Relaxed structures from a DFT study of Hg at the Σ7 (321)[-111] symmetric tilt grain boundary in fcc Al

They can include metastable forms and reference structures, such as a clean host or a free molecule. Learned potentials proposed many of the starting structures, and made any amorphous part.

A periodic cell (Al207Hg), relaxed in r2SCAN with the first 28 atoms held:
208
Lattice="9.2253 -4.3147 0 9.2253 8.6294 0 0 0 28.6391" pbc="T T T"
Al 3.16 0 0.498
Al 10.078 0 0.498
Al 7.772 4.315 0.498
Al 14.691 4.314 0.498
Al 10.19 -2.713 0.655
Al 7.884 1.602 0.655
Al 14.803 1.602 0.655
Al 12.497 5.917 0.655
Al 7.652 -1.274 1.023
Al 5.346 3.041 1.023
Al 12.265 3.041 1.023
Al 9.959 7.356 1.023
Al 5.524 0.343 1.956
Al 12.442 0.342 1.956
Al 10.136 4.657 1.956
Al 17.055 4.657 1.956
Al 3.689 -1.026 26.801
Al 10.607 -1.027 26.801
Al 8.301 3.288 26.801
Al 15.22 3.288 26.801
Al 6.038 -2.318 27.451
Al 3.732 1.997 27.451
Al 10.65 1.996 27.451
Al 8.344 6.311 27.451
Al 5.859 0.366 27.942
Al 12.777 0.365 27.942
Al 10.471 4.68 27.942
Al 17.39 4.68 27.942
Al 5.517 -2.417 2.421
Al 3.21 1.898 2.424
Al 10.128 1.898 2.423
Al 7.823 6.212 2.423
Al 3.2 -0.974 2.985
Al 10.119 -0.974 2.986
Al 7.812 3.34 2.985
Al 14.732 3.34 2.984
Al 0.927 0.581 3.413
Al 7.846 0.582 3.415
Al 5.54 4.896 3.413
Al 12.459 4.896 3.413
Al 7.834 -2.149 3.998
Al 5.527 2.166 3.998
Al 12.446 2.166 3.997
Al 10.14 6.481 3.997
Al 5.526 -0.611 4.569
Al 12.445 -0.612 4.571
Al 10.139 3.704 4.57
Al 17.058 3.703 4.569
Al 3.22 0.916 5.074
Al 10.139 0.918 5.074
Al 7.832 5.231 5.075
Al 14.752 5.231 5.071
Al 10.141 -1.868 5.62
Al 7.832 2.446 5.62
Al 14.752 2.446 5.618
Al 12.444 6.761 5.617
Al 0.924 -0.313 6.14
Al 7.843 -0.311 6.142
Al 5.538 4.002 6.141
Al 12.455 4.003 6.138
Al 7.835 -3.088 6.682
Al 5.527 1.226 6.683
Al 12.446 1.228 6.682
Al 10.138 5.541 6.683
Al 5.535 -1.55 7.214
Al 3.23 2.764 7.217
Al 10.147 2.766 7.217
Al 7.842 7.08 7.215
Al 14.759 4.305 7.747
Al 3.227 -0.013 7.753
Al 10.149 -0.013 7.753
Al 7.84 4.302 7.756
Al 10.15 -2.795 8.286
Al 7.842 1.521 8.289
Al 14.759 1.52 8.283
Al 12.45 5.837 8.283
Al 7.855 -1.251 8.825
Al 5.549 3.063 8.822
Al 12.463 3.065 8.82
Al 10.158 7.38 8.822
Al 5.536 0.283 9.366
Al 12.453 0.286 9.361
Al 10.142 4.601 9.368
Al 17.069 4.602 9.365
Al 5.542 -2.451 9.87
Al 3.238 1.856 9.87
Al 10.152 1.859 9.87
Al 7.845 6.174 9.87
Al 10.171 -0.955 10.433
Al 3.25 -0.949 10.432
Al 7.863 3.364 10.445
Al 14.783 3.379 10.413
Al 0.918 0.578 10.938
Al 7.841 0.572 10.941
Al 5.526 4.886 10.937
Al 12.442 4.896 10.927
Al 7.856 -2.177 11.49
Al 5.557 2.116 11.48
Al 12.465 2.142 11.481
Al 10.155 6.453 11.486
Al 5.536 -0.582 12.222
Al 12.459 -0.602 12.163
Al 10.144 3.731 12.207
Al 17.08 3.749 12.205
Al 3.248 0.974 12.461
Al 10.176 0.974 12.458
Al 7.86 5.31 12.463
Al 14.776 5.306 12.46
Al 14.773 2.359 13.037
Al 10.143 -2.008 13.116
Al 7.845 2.282 13.122
Al 12.421 6.628 13.091
Al 1.047 -0.395 13.618
Al 7.973 -0.415 13.617
Al 5.692 3.866 13.591
Al 12.57 3.96 13.605
Al 3.716 -0.044 14.827
Al 10.582 -0.004 14.848
Al 8.282 4.313 14.833
Al 15.251 4.312 14.831
Al 3.572 2.648 14.917
Al 10.473 2.725 14.939
Al 5.927 -1.613 14.979
Al 8.217 7.029 14.976
Hg 13.121 1.281 15.166
Al 8.464 -3.04 15.321
Al 6.137 1.271 15.302
Al 10.751 5.588 15.311
Al 8.244 -0.356 16.286
Al 1.352 -0.341 16.281
Al 5.962 3.931 16.294
Al 12.88 3.995 16.284
Al 10.59 -1.901 16.761
Al 8.268 2.397 16.755
Al 15.208 2.437 16.793
Al 12.887 6.724 16.767
Al 3.687 0.973 17.305
Al 8.288 5.286 17.313
Al 15.214 5.285 17.324
Al 10.571 0.957 17.351
Al 10.564 3.717 17.737
Al 5.947 -0.594 17.759
Al 12.864 -0.607 17.797
Al 17.495 3.73 17.756
Al 8.28 -2.173 18.339
Al 5.973 2.132 18.348
Al 10.584 6.452 18.33
Al 12.88 2.156 18.374
Al 1.363 0.599 18.905
Al 8.27 0.597 18.913
Al 5.961 4.917 18.899
Al 12.891 4.921 18.915
Al 3.667 -0.927 19.419
Al 10.578 -0.935 19.434
Al 8.277 3.388 19.41
Al 15.201 3.395 19.43
Al 5.978 -2.454 19.965
Al 3.67 1.853 19.965
Al 10.578 1.86 19.978
Al 8.28 6.172 19.956
Al 5.966 0.296 20.493
Al 12.883 0.299 20.5
Al 10.579 4.613 20.478
Al 17.502 4.614 20.486
Al 8.283 -1.242 21.032
Al 5.981 3.075 21.025
Al 12.897 3.078 21.033
Al 10.594 7.386 21.023
Al 10.589 -2.787 21.562
Al 8.277 1.533 21.561
Al 15.2 1.532 21.557
Al 12.893 5.847 21.56
Al 3.673 -0.01 22.102
Al 10.588 -0.008 22.109
Al 8.284 4.308 22.095
Al 15.205 4.308 22.104
Al 5.982 -1.545 22.635
Al 3.677 2.769 22.635
Al 10.593 2.773 22.634
Al 8.288 7.085 22.63
Al 8.276 -3.086 23.17
Al 5.97 1.229 23.171
Al 12.889 1.23 23.174
Al 10.582 5.543 23.168
Al 1.379 -0.311 23.717
Al 8.296 -0.309 23.719
Al 5.992 4.005 23.717
Al 12.911 4.007 23.72
Al 10.598 -1.888 24.214
Al 8.29 2.428 24.213
Al 15.21 2.428 24.213
Al 12.904 6.742 24.214
Al 3.663 0.922 24.789
Al 10.581 0.925 24.79
Al 8.274 5.238 24.787
Al 15.194 5.239 24.789
Al 6.01 -0.601 25.282
Al 12.929 -0.6 25.282
Al 10.622 3.716 25.282
Al 17.541 3.715 25.281
Al 8.298 -2.166 25.834
Al 5.993 2.148 25.833
Al 12.911 2.148 25.835
Al 10.604 6.463 25.833
Al 1.395 0.541 26.58
Al 8.313 0.541 26.576
Al 6.007 4.857 26.578
Al 12.926 4.857 26.578

A periodic cell (Al207Hg), relaxed in r2SCAN with the first 28 atoms held:
208
Lattice="9.2253 -4.3147 0 9.2253 8.6294 0 0 0 28.6391" pbc="T T T"
Al 3.16 0 0.498
Al 10.078 0 0.498
Al 7.772 4.315 0.498
Al 14.691 4.314 0.498
Al 10.19 -2.713 0.655
Al 7.884 1.602 0.655
Al 14.803 1.602 0.655
Al 12.497 5.917 0.655
Al 7.652 -1.274 1.023
Al 5.346 3.041 1.023
Al 12.265 3.041 1.023
Al 9.959 7.356 1.023
Al 5.524 0.343 1.956
Al 12.442 0.342 1.956
Al 10.136 4.657 1.956
Al 17.055 4.657 1.956
Al 3.689 -1.026 26.801
Al 10.607 -1.027 26.801
Al 8.301 3.288 26.801
Al 15.22 3.288 26.801
Al 6.038 -2.318 27.451
Al 3.732 1.997 27.451
Al 10.65 1.996 27.451
Al 8.344 6.311 27.451
Al 5.859 0.366 27.942
Al 12.777 0.365 27.942
Al 10.471 4.68 27.942
Al 17.39 4.68 27.942
Al 5.512 -2.414 2.421
Al 3.206 1.899 2.423
Al 10.124 1.899 2.422
Al 7.818 6.212 2.422
Al 3.194 -0.97 2.986
Al 10.113 -0.973 2.984
Al 7.804 3.344 2.985
Al 14.726 3.342 2.985
Al 0.922 0.586 3.416
Al 7.84 0.587 3.414
Al 5.533 4.899 3.416
Al 12.453 4.902 3.415
Al 7.824 -2.144 3.996
Al 5.517 2.17 4
Al 12.438 2.17 3.996
Al 10.13 6.486 3.997
Al 5.515 -0.606 4.57
Al 12.435 -0.609 4.574
Al 10.127 3.708 4.569
Al 17.048 3.707 4.57
Al 3.209 0.923 5.078
Al 10.128 0.922 5.072
Al 7.819 5.237 5.074
Al 14.74 5.236 5.074
Al 10.126 -1.861 5.622
Al 7.816 2.453 5.621
Al 14.739 2.45 5.62
Al 12.43 6.77 5.62
Al 0.91 -0.304 6.141
Al 7.828 -0.302 6.14
Al 5.522 4.007 6.146
Al 12.441 4.01 6.139
Al 7.818 -3.081 6.681
Al 5.507 1.235 6.691
Al 12.431 1.233 6.683
Al 10.121 5.548 6.679
Al 5.514 -1.539 7.216
Al 3.209 2.772 7.229
Al 10.129 2.772 7.213
Al 7.823 7.086 7.211
Al 14.743 4.309 7.749
Al 3.208 0.003 7.768
Al 10.127 -0.001 7.758
Al 7.82 4.312 7.754
Al 10.123 -2.781 8.291
Al 7.818 1.533 8.288
Al 14.742 1.526 8.287
Al 12.428 5.848 8.283
Al 7.827 -1.233 8.809
Al 5.521 3.07 8.838
Al 12.45 3.079 8.812
Al 10.14 7.387 8.811
Al 5.507 0.298 9.381
Al 12.431 0.303 9.372
Al 10.126 4.606 9.36
Al 17.043 4.608 9.361
Al 5.5 -2.451 9.856
Al 3.197 1.879 9.903
Al 10.133 1.879 9.865
Al 7.824 6.18 9.868
Al 10.143 -0.919 10.439
Al 7.842 3.379 10.436
Al 14.768 3.37 10.433
Al 3.226 -0.929 10.455
Al 0.88 0.569 10.923
Al 7.809 0.595 10.94
Al 5.498 4.896 10.944
Al 12.429 4.899 10.932
Al 7.774 -2.151 11.432
Al 5.509 2.147 11.508
Al 12.451 2.167 11.472
Al 10.143 6.451 11.461
Al 5.494 -0.566 12.232
Al 17.043 3.724 12.204
Al 10.133 3.77 12.237
Al 12.423 -0.533 12.259
Al 3.189 1.023 12.503
Al 10.148 1.06 12.466
Al 7.836 5.312 12.468
Al 14.77 5.299 12.458
Al 7.789 2.349 13.093
Al 14.712 2.3 13.114
Al 12.447 6.588 13.114
Hg 9.826 -2.245 13.312
Al 7.911 -0.292 13.616
Al 5.655 3.94 13.624
Al 12.574 3.902 13.624
Al 10.287 8.046 13.659
Al 10.668 -0.057 14.775
Al 3.734 -0.025 14.826
Al 8.345 4.297 14.828
Al 15.227 4.299 14.827
Al 5.941 -1.606 14.983
Al 3.671 2.697 15.022
Al 10.539 2.685 14.985
Al 8.187 7.004 14.987
Al 6.16 1.271 15.369
Al 13.071 1.261 15.354
Al 10.769 5.57 15.362
Al 8.359 -3.117 15.619
Al 1.375 -0.353 16.307
Al 8.294 -0.346 16.278
Al 5.984 3.968 16.287
Al 12.896 3.959 16.288
Al 10.618 -1.903 16.776
Al 8.302 2.405 16.763
Al 15.209 2.404 16.771
Al 12.92 6.711 16.76
Al 3.703 0.953 17.322
Al 10.631 0.95 17.288
Al 8.319 5.273 17.315
Al 15.22 5.263 17.337
Al 5.979 -0.601 17.758
Al 12.902 -0.601 17.769
Al 10.588 3.709 17.758
Al 17.509 3.687 17.807
Al 5.995 2.134 18.336
Al 12.908 2.132 18.337
Al 10.61 6.444 18.338
Al 8.297 -2.174 18.36
Al 1.385 0.592 18.92
Al 8.304 0.59 18.901
Al 5.993 4.907 18.91
Al 12.905 4.903 18.912
Al 3.691 -0.94 19.419
Al 10.61 -0.933 19.417
Al 8.301 3.376 19.415
Al 15.212 3.375 19.427
Al 5.994 -2.467 19.967
Al 3.692 1.849 19.963
Al 10.608 1.846 19.951
Al 8.303 6.154 19.969
Al 5.989 0.29 20.483
Al 12.906 0.291 20.486
Al 10.6 4.602 20.487
Al 17.518 4.605 20.497
Al 8.307 -1.245 21.035
Al 6 3.065 21.028
Al 12.915 3.063 21.028
Al 10.613 7.378 21.03
Al 10.607 -2.79 21.562
Al 8.301 1.525 21.558
Al 15.216 1.523 21.561
Al 12.911 5.837 21.561
Al 3.691 -0.016 22.101
Al 10.609 -0.013 22.099
Al 8.302 4.297 22.103
Al 15.219 4.299 22.1
Al 5.996 -1.549 22.634
Al 3.691 2.764 22.632
Al 10.61 2.763 22.63
Al 8.302 7.078 22.636
Al 8.289 -3.092 23.173
Al 5.985 1.223 23.17
Al 12.901 1.224 23.171
Al 10.597 5.535 23.171
Al 1.391 -0.315 23.717
Al 8.31 -0.314 23.719
Al 6.003 4 23.718
Al 12.922 3.999 23.717
Al 10.607 -1.891 24.215
Al 8.301 2.422 24.214
Al 15.219 2.423 24.215
Al 12.914 6.737 24.214
Al 3.671 0.92 24.788
Al 10.59 0.92 24.787
Al 8.284 5.233 24.787
Al 15.202 5.234 24.788
Al 6.017 -0.602 25.281
Al 12.935 -0.603 25.282
Al 10.629 3.711 25.28
Al 17.549 3.711 25.282
Al 8.303 -2.169 25.834
Al 5.997 2.145 25.833
Al 12.914 2.147 25.834
Al 10.609 6.46 25.833
Al 1.396 0.541 26.576
Al 8.315 0.541 26.579
Al 6.01 4.856 26.577
Al 12.928 4.855 26.58

A periodic cell (Al207Hg), relaxed in r2SCAN with the first 28 atoms held:
208
Lattice="9.2253 -4.3147 0 9.2253 8.6294 0 0 0 28.6391" pbc="T T T"
Al 3.16 0 0.498
Al 10.078 0 0.498
Al 7.772 4.315 0.498
Al 14.691 4.314 0.498
Al 10.19 -2.713 0.655
Al 7.884 1.602 0.655
Al 14.803 1.602 0.655
Al 12.497 5.917 0.655
Al 7.652 -1.274 1.023
Al 5.346 3.041 1.023
Al 12.265 3.041 1.023
Al 9.959 7.356 1.023
Al 5.524 0.343 1.956
Al 12.442 0.342 1.956
Al 10.136 4.657 1.956
Al 17.055 4.657 1.956
Al 3.689 -1.026 26.801
Al 10.607 -1.027 26.801
Al 8.301 3.288 26.801
Al 15.22 3.288 26.801
Al 6.038 -2.318 27.451
Al 3.732 1.997 27.451
Al 10.65 1.996 27.451
Al 8.344 6.311 27.451
Al 5.859 0.366 27.942
Al 12.777 0.365 27.942
Al 10.471 4.68 27.942
Al 17.39 4.68 27.942
Al 5.513 -2.418 2.423
Al 3.206 1.896 2.422
Al 10.126 1.898 2.422
Al 7.818 6.213 2.422
Al 3.192 -0.976 2.984
Al 10.111 -0.978 2.983
Al 7.804 3.34 2.984
Al 14.725 3.341 2.985
Al 0.92 0.58 3.416
Al 7.84 0.581 3.414
Al 5.533 4.896 3.416
Al 12.453 4.896 3.416
Al 7.823 -2.152 3.998
Al 5.516 2.166 3.997
Al 12.437 2.165 3.999
Al 10.13 6.479 3.998
Al 5.514 -0.614 4.569
Al 12.433 -0.614 4.569
Al 10.128 3.703 4.568
Al 17.046 3.702 4.572
Al 3.206 0.913 5.075
Al 10.126 0.914 5.071
Al 7.819 5.231 5.072
Al 14.739 5.228 5.076
Al 10.122 -1.873 5.617
Al 7.817 2.445 5.617
Al 14.737 2.446 5.623
Al 12.432 6.758 5.62
Al 0.907 -0.316 6.143
Al 7.826 -0.317 6.139
Al 5.518 4.002 6.141
Al 12.441 4.002 6.143
Al 7.814 -3.094 6.685
Al 5.505 1.223 6.681
Al 12.428 1.224 6.686
Al 10.122 5.541 6.679
Al 5.516 -1.554 7.217
Al 3.204 2.761 7.215
Al 10.129 2.763 7.208
Al 7.821 7.078 7.22
Al 10.124 -0.02 7.746
Al 7.817 4.303 7.748
Al 3.205 -0.016 7.758
Al 14.74 4.299 7.762
Al 10.121 -2.803 8.284
Al 7.813 1.515 8.275
Al 14.736 1.52 8.291
Al 12.434 5.836 8.289
Al 7.826 -1.259 8.819
Al 5.514 3.062 8.819
Al 12.445 3.062 8.827
Al 10.136 7.376 8.83
Al 10.121 4.602 9.348
Al 5.5 0.28 9.366
Al 12.425 0.281 9.372
Al 17.039 4.595 9.376
Al 10.121 1.848 9.844
Al 5.517 -2.456 9.875
Al 3.2 1.853 9.87
Al 7.821 6.171 9.874
Al 10.141 -0.969 10.422
Al 7.822 3.36 10.41
Al 3.226 -0.953 10.453
Al 14.763 3.363 10.453
Al 0.88 0.564 10.943
Al 7.787 0.564 10.916
Al 5.497 4.887 10.943
Al 12.422 4.892 10.941
Al 7.824 -2.176 11.493
Al 5.498 2.138 11.477
Al 12.438 2.134 11.489
Al 10.131 6.445 11.502
Al 10.108 3.707 12.084
Al 5.499 -0.567 12.245
Al 12.415 -0.572 12.238
Al 17.036 3.732 12.246
Al 10.114 0.944 12.409
Al 3.208 0.998 12.47
Al 7.835 5.288 12.459
Al 14.759 5.319 12.468
Al 10.085 -2.024 13.109
Al 7.76 2.301 13.051
Al 14.702 2.278 13.129
Al 12.397 6.606 13.129
Al 1.046 -0.396 13.625
Al 7.958 -0.384 13.616
Al 5.64 3.904 13.624
Al 12.602 3.937 13.612
Al 3.746 -0.016 14.82
Al 10.648 -0.033 14.813
Al 8.248 4.306 14.832
Al 15.281 4.294 14.815
Hg 10.481 2.722 14.88
Al 5.938 -1.616 14.984
Al 3.621 2.695 14.989
Al 8.254 7.013 14.986
Al 8.474 -3.042 15.341
Al 6.187 1.274 15.315
Al 13.114 1.241 15.368
Al 10.768 5.646 15.397
Al 1.381 -0.315 16.291
Al 8.286 -0.344 16.282
Al 5.973 3.943 16.301
Al 12.949 4.008 16.299
Al 10.604 -1.895 16.767
Al 8.275 2.408 16.811
Al 15.238 2.399 16.751
Al 12.926 6.742 16.772
Al 10.612 0.945 17.348
Al 3.707 0.972 17.316
Al 8.332 5.274 17.323
Al 15.252 5.285 17.314
Al 5.982 -0.587 17.757
Al 12.888 -0.592 17.762
Al 10.608 3.727 17.808
Al 17.518 3.721 17.754
Al 8.307 -2.17 18.337
Al 12.913 2.145 18.32
Al 10.617 6.464 18.338
Al 5.983 2.139 18.361
Al 1.386 0.602 18.914
Al 8.295 0.595 18.923
Al 5.995 4.918 18.907
Al 12.924 4.926 18.916
Al 3.694 -0.925 19.423
Al 10.608 -0.933 19.432
Al 8.301 3.39 19.436
Al 15.223 3.387 19.408
Al 6.001 -2.454 19.961
Al 3.688 1.856 19.968
Al 10.609 1.856 19.975
Al 8.308 6.175 19.96
Al 5.984 0.297 20.496
Al 12.907 0.301 20.484
Al 10.605 4.621 20.496
Al 17.522 4.613 20.485
Al 8.305 -1.244 21.035
Al 5.997 3.075 21.034
Al 12.921 3.075 21.022
Al 10.615 7.39 21.029
Al 10.606 -2.785 21.565
Al 8.297 1.531 21.569
Al 15.219 1.534 21.556
Al 12.916 5.85 21.564
Al 3.69 -0.007 22.104
Al 10.61 -0.009 22.105
Al 8.303 4.31 22.104
Al 15.223 4.308 22.096
Al 5.997 -1.545 22.635
Al 3.691 2.771 22.634
Al 10.611 2.773 22.637
Al 8.305 7.086 22.631
Al 8.291 -3.087 23.171
Al 5.983 1.229 23.175
Al 12.903 1.228 23.17
Al 10.598 5.546 23.173
Al 1.391 -0.311 23.719
Al 8.309 -0.31 23.723
Al 6.003 4.007 23.718
Al 12.923 4.005 23.716
Al 10.608 -1.889 24.216
Al 8.301 2.429 24.216
Al 15.221 2.428 24.212
Al 12.914 6.743 24.215
Al 3.672 0.923 24.788
Al 10.591 0.924 24.79
Al 8.283 5.24 24.789
Al 15.202 5.238 24.788
Al 6.017 -0.599 25.284
Al 12.936 -0.6 25.282
Al 10.63 3.716 25.283
Al 17.549 3.715 25.282
Al 8.303 -2.167 25.836
Al 5.997 2.148 25.835
Al 12.916 2.149 25.835
Al 10.609 6.463 25.835
Al 1.397 0.541 26.578
Al 8.317 0.541 26.581
Al 6.011 4.859 26.577
Al 12.928 4.858 26.577

A periodic cell (Al207Hg), relaxed in r2SCAN with the first 28 atoms held:
208
Lattice="9.2253 -4.3147 0 9.2253 8.6294 0 0 0 28.6391" pbc="T T T"
Al 3.16 0 0.498
Al 10.078 0 0.498
Al 7.772 4.315 0.498
Al 14.691 4.314 0.498
Al 10.19 -2.713 0.655
Al 7.884 1.602 0.655
Al 14.803 1.602 0.655
Al 12.497 5.917 0.655
Al 7.652 -1.274 1.023
Al 5.346 3.041 1.023
Al 12.265 3.041 1.023
Al 9.959 7.356 1.023
Al 5.524 0.343 1.956
Al 12.442 0.342 1.956
Al 10.136 4.657 1.956
Al 17.055 4.657 1.956
Al 3.689 -1.026 26.801
Al 10.607 -1.027 26.801
Al 8.301 3.288 26.801
Al 15.22 3.288 26.801
Al 6.038 -2.318 27.451
Al 3.732 1.997 27.451
Al 10.65 1.996 27.451
Al 8.344 6.311 27.451
Al 5.859 0.366 27.942
Al 12.777 0.365 27.942
Al 10.471 4.68 27.942
Al 17.39 4.68 27.942
Al 5.512 -2.417 2.421
Al 3.206 1.897 2.422
Al 10.126 1.898 2.422
Al 7.82 6.213 2.422
Al 3.193 -0.975 2.985
Al 10.113 -0.975 2.984
Al 7.806 3.342 2.985
Al 14.726 3.341 2.985
Al 0.922 0.581 3.416
Al 7.84 0.583 3.415
Al 5.535 4.899 3.415
Al 12.454 4.896 3.415
Al 7.824 -2.149 3.996
Al 5.518 2.166 3.997
Al 12.438 2.167 3.998
Al 10.131 6.48 3.999
Al 5.514 -0.612 4.569
Al 12.435 -0.612 4.569
Al 10.13 3.705 4.57
Al 17.048 3.703 4.571
Al 3.208 0.915 5.074
Al 10.128 0.917 5.072
Al 7.823 5.232 5.075
Al 14.741 5.23 5.073
Al 10.125 -1.87 5.618
Al 7.821 2.447 5.619
Al 14.741 2.446 5.62
Al 12.432 6.76 5.622
Al 0.909 -0.313 6.143
Al 7.829 -0.313 6.141
Al 5.525 4.002 6.14
Al 12.443 4.004 6.144
Al 7.816 -3.09 6.683
Al 5.51 1.225 6.68
Al 12.431 1.228 6.681
Al 10.124 5.541 6.688
Al 5.515 -1.551 7.218
Al 3.212 2.763 7.213
Al 10.132 2.767 7.214
Al 7.827 7.08 7.217
Al 3.206 -0.016 7.756
Al 10.127 -0.015 7.751
Al 7.826 4.303 7.756
Al 14.741 4.303 7.756
Al 10.123 -2.796 8.284
Al 7.819 1.521 8.28
Al 14.745 1.523 8.281
Al 12.431 5.836 8.295
Al 7.829 -1.251 8.823
Al 5.53 3.063 8.818
Al 12.446 3.065 8.828
Al 10.138 7.38 8.829
Al 5.504 0.284 9.364
Al 12.434 0.285 9.352
Al 10.125 4.601 9.38
Al 17.04 4.6 9.366
Al 5.506 -2.457 9.876
Al 3.21 1.853 9.861
Al 10.125 1.858 9.855
Al 7.828 6.177 9.872
Al 10.144 -0.953 10.432
Al 7.848 3.366 10.439
Al 14.761 3.37 10.435
Al 3.217 -0.945 10.452
Al 0.88 0.577 10.936
Al 7.794 0.573 10.925
Al 5.516 4.895 10.92
Al 12.413 4.887 10.951
Al 7.81 -2.176 11.479
Al 5.524 2.136 11.483
Al 12.432 2.132 11.485
Al 10.134 6.456 11.504
Al 12.451 -0.593 12.135
Al 5.463 -0.578 12.213
Al 17.044 3.748 12.232
Al 10.118 3.726 12.254
Al 10.114 0.973 12.423
Al 3.198 1.02 12.476
Al 7.839 5.311 12.463
Al 14.745 5.306 12.474
Al 10.052 -1.993 13.099
Al 7.784 2.299 13.102
Al 14.719 2.313 13.072
Al 12.388 6.607 13.134
Al 1.036 -0.364 13.625
Al 7.868 -0.393 13.584
Al 5.658 3.939 13.598
Al 12.576 3.913 13.623
Al 3.73 -0.008 14.82
Hg 10.754 0.05 14.816
Al 8.317 4.298 14.824
Al 15.252 4.279 14.825
Al 5.901 -1.631 14.981
Al 3.724 2.688 15.01
Al 10.546 2.792 15.033
Al 8.242 7.02 14.983
Al 6.188 1.257 15.343
Al 13.201 1.353 15.301
Al 8.444 -3.06 15.361
Al 10.76 5.614 15.358
Al 8.255 -0.361 16.277
Al 1.368 -0.328 16.286
Al 5.98 3.975 16.287
Al 12.901 3.988 16.291
Al 10.6 -1.911 16.784
Al 8.292 2.415 16.775
Al 15.248 2.423 16.795
Al 12.904 6.736 16.764
Al 3.696 0.973 17.317
Al 8.327 5.281 17.319
Al 15.235 5.284 17.316
Al 10.607 0.971 17.373
Al 5.964 -0.593 17.762
Al 12.905 -0.592 17.775
Al 10.593 3.72 17.772
Al 17.517 3.727 17.765
Al 8.297 -2.171 18.337
Al 5.994 2.142 18.342
Al 12.913 2.136 18.328
Al 10.61 6.457 18.338
Al 1.381 0.595 18.919
Al 8.292 0.596 18.909
Al 5.998 4.915 18.915
Al 12.911 4.911 18.909
Al 3.686 -0.932 19.42
Al 10.608 -0.932 19.423
Al 8.302 3.386 19.424
Al 15.218 3.389 19.426
Al 5.993 -2.457 19.962
Al 3.689 1.856 19.964
Al 10.607 1.862 19.983
Al 8.305 6.172 19.962
Al 5.983 0.297 20.489
Al 12.907 0.299 20.49
Al 10.601 4.617 20.489
Al 17.516 4.614 20.49
Al 8.303 -1.242 21.028
Al 6 3.072 21.031
Al 12.918 3.075 21.027
Al 10.612 7.387 21.031
Al 10.604 -2.784 21.563
Al 8.297 1.529 21.562
Al 15.219 1.533 21.561
Al 12.913 5.847 21.56
Al 3.688 -0.009 22.101
Al 10.606 -0.01 22.106
Al 8.303 4.307 22.102
Al 15.22 4.309 22.102
Al 5.997 -1.544 22.634
Al 3.69 2.769 22.634
Al 10.61 2.772 22.638
Al 8.303 7.085 22.633
Al 8.288 -3.087 23.172
Al 5.982 1.226 23.172
Al 12.902 1.228 23.171
Al 10.597 5.542 23.172
Al 1.39 -0.312 23.718
Al 8.308 -0.311 23.719
Al 6.003 4.004 23.719
Al 12.922 4.005 23.718
Al 10.606 -1.889 24.216
Al 8.3 2.426 24.214
Al 15.22 2.428 24.215
Al 12.914 6.742 24.213
Al 3.67 0.922 24.788
Al 10.589 0.923 24.789
Al 8.283 5.238 24.788
Al 15.201 5.238 24.79
Al 6.016 -0.601 25.282
Al 12.935 -0.6 25.281
Al 10.629 3.716 25.284
Al 17.548 3.715 25.282
Al 8.302 -2.168 25.836
Al 5.996 2.148 25.833
Al 12.915 2.149 25.835
Al 10.609 6.463 25.835
Al 1.396 0.542 26.579
Al 8.315 0.542 26.578
Al 6.009 4.855 26.578
Al 12.928 4.857 26.58
